Relaxed crystal structures

LaFeSnO5 (P4/nmm), relaxed in r2SCAN+U+rVV10:
{"group": "P4/nmm", "origin": 2, "cell": {"a": 3.875, "c": 16.374}, "sites": [["La", "2c", 0.25, 0.25, 0.0806], ["Fe", "2c", 0.25, 0.25, 0.5406], ["Sn", "2c", 0.25, 0.25, 0.7668], ["O", "2a", 0.75, 0.25, 0], ["O", "2b", 0.75, 0.25, 0.5], ["O", "2c", 0.25, 0.25, 0.6493], ["O", "4f", 0.75, 0.25, 0.1914]]}

LaFeSnO5 (Pbam), relaxed in r2SCAN+U+rVV10:
{"group": "Pbam", "cell": {"a": 7.647, "b": 8.982, "c": 6.097}, "sites": [["La", "4g", 0.1286, 0.1681, 0], ["Sn", "4f", 0, 0.5, 0.2542], ["Fe", "4h", 0.3958, 0.3577, 0.5], ["O", "4e", 0, 0, 0.2825], ["O", "4g", 0.1672, 0.4432, 0], ["O", "4h", 0.1611, 0.4275, 0.5], ["O", "8i", 0.396, 0.2108, 0.2503]]}

LaFeSnO5 (C2/c), relaxed in r2SCAN+U+rVV10:
{"group": "C2/c", "cell": {"a": 6.784, "b": 9.457, "c": 7.304, "beta": 111.78}, "sites": [["La", "4e", 0, 0.1641, 0.25], ["Sn", "4b", 0.5, 0, 0.5], ["Fe", "4e", 0, 0.1821, 0.75], ["O", "4e", 0.5, 0.0839, 0.75], ["O", "8f", 0.1826, 0.055, 0.9321], ["O", "8f", 0.3885, 0.2023, 0.3958]]}

LaFeSnO5 (P-1), relaxed in r2SCAN+U+rVV10:
{"group": "P-1", "cell": {"a": 5.638, "b": 5.991, "c": 7.352, "alpha": 106.29, "beta": 98.5, "gamma": 109.18}, "sites": [["La", "2i", 0.3523, 0.685, 0.2143], ["Fe", "2i", 0.3207, 0.6815, 0.7376], ["Sn", "1a", 0, 0, 0], ["Sn", "1b", 0, 0, 0.5], ["O", "2i", 0.064, 0.6725, 0.8762], ["O", "2i", 0.1055, 0.9417, 0.2476], ["O", "2i", 0.2865, 0.3567, 0.6008], ["O", "2i", 0.2949, 0.8784, 0.5838], ["O", "2i", 0.3911, 0.2406, 0.0452]]}

LaFeSnO5 (P21/c), relaxed in r2SCAN+U+rVV10:
{"group": "P2_1/n", "cell": {"a": 7.748, "b": 11.696, "c": 5.418, "beta": 106.63}, "sites": [["La", "4e", 0.1923, 0.1162, 0.1125], ["Sn", "4e", 0.8203, 0.0786, 0.3772], ["Fe", "4e", 0.0266, 0.3597, 0.2325], ["O", "4e", 0.9739, 0.2097, 0.3086], ["O", "4e", 0.155, 0.3143, 0.9958], ["O", "4e", 0.1769, 0.4416, 0.5009], ["O", "4e", 0.8214, 0.4382, 0.0483], ["O", "4e", 0.0062, 0.9675, 0.2655]]}

LaFeSnO5 (P212121), relaxed in r2SCAN+U+rVV10:
{"group": "P2_12_12_1", "cell": {"a": 7.045, "b": 6.343, "c": 9.341}, "sites": [["La", "4a", 0.5189, 0.7234, 0.1014], ["Sn", "4a", 0.9884, -0.0051, 0.2566], ["Fe", "4a", 0.3334, 0.2604, 0.0125], ["O", "4a", 0.1121, 0.232, 0.1343], ["O", "4a", 0.4835, 0.357, 0.1623], ["O", "4a", 0.3003, 0.5219, 0.9113], ["O", "4a", 0.3458, -0.0204, 0.9366], ["O", "4a", 0.8495, 0.257, 0.3396]]}

LaFeSnO5 (P21), relaxed in r2SCAN+U+rVV10:
{"group": "P2_1", "cell": {"a": 7.748, "b": 8.934, "c": 6.043, "beta": 89.94}, "sites": [["La", "2a", 0.8931, 0.1681, 0.0025], ["La", "2a", 0.6181, 0.8269, 0.0039], ["Sn", "2a", 0.7516, 0.4974, 0.2598], ["Fe", "2a", 0.7539, 0.4986, 0.7562], ["Fe", "2a", 0.1314, 0.347, 0.4933], ["Sn", "2a", 0.3552, 0.6408, 0.4947], ["O", "2a", 0.7568, -0.0034, 0.2856], ["O", "2a", 0.7574, -0.0056, 0.7221], ["O", "2a", 0.9142, 0.4403, 1.0034], ["O", "2a", 0.5873, 0.5521, 1.0038], ["O", "2a", 0.9018, 0.4147, 0.5096], ["O", "2a", 0.5949, 0.5673, 0.5099], ["O", "2a", 0.1452, 0.2039, 0.2511], ["O", "2a", 0.1441, 0.2081, 0.7474], ["O", "2a", 0.3566, 0.7875, 0.2423], ["O", "2a", 0.359, 0.7864, 0.752]]}

LaFeSnO5 (C2/m), relaxed in r2SCAN+U+rVV10:
{"group": "C2/m", "cell": {"a": 15.468, "b": 12.099, "c": 11.808, "beta": 130.79}, "sites": [["La", "8j", 0.9045, 0.2346, 0.6713], ["La", "8j", 0.2672, 0.2523, 0.1707], ["Fe", "4g", 0, 0.1165, 0], ["Fe", "4h", 0, 0.1199, 0.5], ["Sn", "4g", 0, 0.37, 0], ["Sn", "4h", 0, 0.3722, 0.5], ["Fe", "4i", 0.1132, 0, 0.8473], ["Sn", "4i", 0.6272, 0, 0.8572], ["Fe", "4i", 0.2313, 0, 0.3423], ["Sn", "4i", 0.7329, 0, 0.3621], ["O", "4i", 0.0372, 0, 0.9202], ["O", "4i", 0.54, 0, 0.9274], ["O", "4i", 0.3843, 0, 0.4158], ["O", "4i", 0.8868, 0, 0.4302], ["O", "8j", 0.055, 0.248, 0.944], ["O", "8j", 0.3897, 0.2528, 0.4434], ["O", "8j", 0.7436, 0.1093, 0.5008], ["O", "8j", 0.2482, 0.1097, -0.0005], ["O", "8j", 0.0532, 0.1242, 0.709], ["O", "8j", 0.5483, 0.1268, 0.7099], ["O", "8j", 0.1576, 0.1239, 0.2068], ["O", "8j", 0.6579, 0.126, 0.2113]]}

LaFeSnO5 (P212121), relaxed in r2SCAN+U+rVV10:
{"group": "P2_12_12_1", "cell": {"a": 7.74, "b": 8.941, "c": 12.089}, "sites": [["La", "4a", 0.8863, 0.1708, 0.9985], ["La", "4a", 0.6119, 0.8295, 0.0046], ["Sn", "4a", 0.7559, 0.502, 0.1299], ["Fe", "4a", 0.7593, 0.5033, 0.3782], ["Fe", "4a", 0.1315, 0.3487, 0.2469], ["Sn", "4a", 0.3554, 0.6426, 0.2473], ["O", "4a", 0.7546, 0.9988, 0.1425], ["O", "4a", 0.7563, 0.9961, 0.361], ["O", "4a", 0.9126, 0.4436, -0.0009], ["O", "4a", 0.5855, 0.5553, 0.0045], ["O", "4a", 0.9046, 0.4213, 0.2552], ["O", "4a", 0.5976, 0.5737, 0.2546], ["O", "4a", 0.1404, 0.2072, 0.1249], ["O", "4a", 0.1401, 0.2117, 0.3744], ["O", "4a", 0.3523, 0.7906, 0.122], ["O", "4a", 0.355, 0.79, 0.3751]]}

LaFeSnO5 (Pc), relaxed in r2SCAN+U+rVV10:
{"group": "Pc", "cell": {"a": 6.045, "b": 7.747, "c": 8.933, "beta": 90.13}, "sites": [["La", "2a", 0.99, 0.8933, 0.1681], ["La", "2a", 0.99, 0.6179, 0.8264], ["Sn", "2a", 0.2565, 0.7523, 0.4975], ["Fe", "2a", 0.7529, 0.753, 0.4981], ["Fe", "2a", 0.5013, 0.1313, 0.347], ["Sn", "2a", 0.4994, 0.3552, 0.6406], ["O", "2a", 0.2802, 0.7576, 0.9964], ["O", "2a", 0.7164, 0.757, 0.9944], ["O", "2a", 0.9994, 0.9142, 0.4401], ["O", "2a", 1.0004, 0.5872, 0.5518], ["O", "2a", 0.5082, 0.9014, 0.4144], ["O", "2a", 0.5068, 0.595, 0.567], ["O", "2a", 0.7448, 0.1462, 0.2038], ["O", "2a", 0.2486, 0.1433, 0.2079], ["O", "2a", 0.7533, 0.3568, 0.7868], ["O", "2a", 0.2436, 0.3589, 0.7866]]}

LaFeSnO5 (Pna21), relaxed in r2SCAN+U+rVV10:
{"group": "Pna2_1", "cell": {"a": 7.743, "b": 8.935, "c": 12.09}, "sites": [["La", "4a", 0.1373, 0.1704, 0], ["La", "4a", 0.1382, 0.1712, 0.4891], ["Fe", "4a", 0.0021, 0.4963, 0.376], ["Fe", "4a", 0.1171, 0.852, 0.7502], ["Sn", "4a", 0.0031, 0.4968, 0.1278], ["Sn", "4a", 0.1068, 0.8543, 0.2493], ["O", "4a", 0.0041, 0.9991, 0.8579], ["O", "4a", 0.0042, 0.0012, 0.6397], ["O", "4a", 0.104, 0.7081, 0.8716], ["O", "4a", 0.1068, 0.7085, 0.3764], ["O", "4a", 0.106, 0.7121, 0.6245], ["O", "4a", 0.1102, 0.7088, 0.1209], ["O", "4a", 0.1489, 0.4192, 0.7522], ["O", "4a", 0.1572, 0.4268, 0.2544], ["O", "4a", 0.1642, 0.4439, 0.998], ["O", "4a", 0.1628, 0.4442, 0.501]]}
